Relaxed structures: GaAs0.125Sb0.875/AlAs on In0.4375Ga0.5625As(001)

Each layer is strained to the substrate's lattice, and an alloy is one quasirandom cell.

Bulk GaAs0.125Sb0.875, strained in its (001) plane (GaAs0.125Sb0.875), relaxed in r2SCAN+rVV10:
{"group": "C2", "cell": {"a": 11.682, "b": 11.682, "c": 12.475, "beta": 90.0}, "sites": [["As", "4c", 0.1223, 0.1254, 0.1226], ["Ga", "2a", 0, 0.24, 0], ["Ga", "2a", 0, 0.7498, 0], ["Ga", "2b", 0, 0.2499, 0.5], ["Ga", "2b", 0, 0.7518, 0.5], ["Ga", "4c", 0.0006, 0.4992, 0.2483], ["Ga", "4c", 0.0055, 0.0056, 0.2428], ["Ga", "4c", 0.2431, 0.2451, 0.2412], ["Ga", "4c", 0.2437, 0.0056, 0.0071], ["Ga", "4c", 0.2493, 0.999, 0.5019], ["Ga", "4c", 0.2499, 0.75, 0.2504], ["Sb", "4c", 0.1228, 0.1246, 0.6271], ["Sb", "4c", 0.1246, 0.8773, 0.373], ["Sb", "4c", 0.125, 0.3727, 0.3728], ["Sb", "4c", 0.1253, 0.8768, 0.8773], ["Sb", "4c", 0.1253, 0.3732, 0.8767], ["Sb", "4c", 0.1273, 0.6253, 0.6271], ["Sb", "4c", 0.1274, 0.6245, 0.1229]]}

A superlattice of the two layers (24 Al, 28 As, 24 Ga and 20 Sb atoms), relaxed in r2SCAN:
96
Lattice="8.2604 0 0 0 8.2604 0 0 0 35.1991" pbc="T T T"
Ga 4.126 4.13 0.748
Ga 4.051 0.003 0.838
Ga 0.005 4.105 0.789
Ga 0.087 0.03 0.875
As 2.088 0.032 2.341
Sb 2.086 4.116 2.348
Sb 6.175 4.102 2.349
Sb 6.18 0.024 2.363
Ga 2.071 6.3 3.786
Ga 2.146 1.982 3.884
Ga 6.196 6.191 3.882
Ga 6.091 2.063 3.981
As 4.099 2.045 5.424
Sb 0.011 2.05 5.43
Sb 0.025 6.211 5.417
Sb 4.109 6.207 5.415
Ga 4.127 0.088 6.922
Ga 4.111 4.034 6.903
Ga 0.014 4.132 6.992
Ga 8.259 8.259 7.014
Sb 6.172 0.014 8.548
Sb 6.174 4.116 8.549
Sb 2.085 0.013 8.552
Sb 2.084 4.114 8.552
Ga 2.066 2.064 10.142
Ga 2.079 6.194 10.123
Ga 6.181 6.21 10.142
Ga 6.197 2.05 10.159
Sb 0.015 2.045 11.73
Sb 4.118 2.045 11.73
Sb 0.015 6.217 11.736
Sb 4.116 6.219 11.733
Ga 4.133 4.132 13.267
Ga 8.258 4.114 13.291
Ga 0.098 0.02 13.382
Ga 4.044 0.003 13.361
Sb 2.082 4.12 14.849
As 2.088 0.031 14.86
Sb 6.184 0.02 14.867
Sb 6.179 4.106 14.865
Ga 2.07 6.298 16.301
Ga 2.155 1.988 16.396
Ga 6.197 6.195 16.401
Ga 6.091 2.06 16.495
Sb 0.018 2.047 17.931
As 4.1 2.044 17.948
Sb 0.03 6.214 17.934
Sb 4.106 6.21 17.928
Al 4.106 4.033 19.424
Al 4.127 0.091 19.457
Al 0.026 4.124 19.52
Al 0.001 0.006 19.558
As 6.172 4.112 20.835
As 2.09 0.017 20.887
As 6.169 0.018 20.879
As 2.091 4.11 20.881
Al 2.09 6.193 22.239
Al 6.171 6.186 22.223
Al 2.069 2.064 22.275
Al 6.192 2.073 22.258
As 4.135 2.067 23.642
As 8.257 2.067 23.631
As 4.134 6.191 23.633
As 8.257 6.191 23.588
Al -0.001 4.137 24.993
Al 4.131 4.13 25.01
Al 4.133 8.258 25.007
Al 8.258 8.251 24.99
As 2.062 4.132 26.375
As 6.2 4.132 26.375
As 2.062 8.256 26.375
As 6.2 8.256 26.376
Al 6.198 2.065 27.748
Al 2.063 2.066 27.752
Al 2.065 6.191 27.755
Al 6.197 6.193 27.751
As 4.134 2.068 29.128
As 8.258 2.068 29.127
As 4.134 6.19 29.126
As 8.258 6.19 29.127
Al 4.139 4.132 30.514
Al 8.253 4.13 30.51
Al -0.001 8.258 30.493
Al 4.132 8.256 30.497
As 2.062 4.134 31.872
As 6.199 4.134 31.913
As 2.062 8.255 31.862
As 6.199 8.256 31.87
Al 2.065 2.061 33.227
Al 2.055 6.198 33.246
Al 6.197 2.042 33.262
Al 6.205 6.218 33.279
As 0.02 2.045 34.612
As 4.113 2.044 34.605
As 4.112 6.218 34.612
As 0.018 6.217 34.661
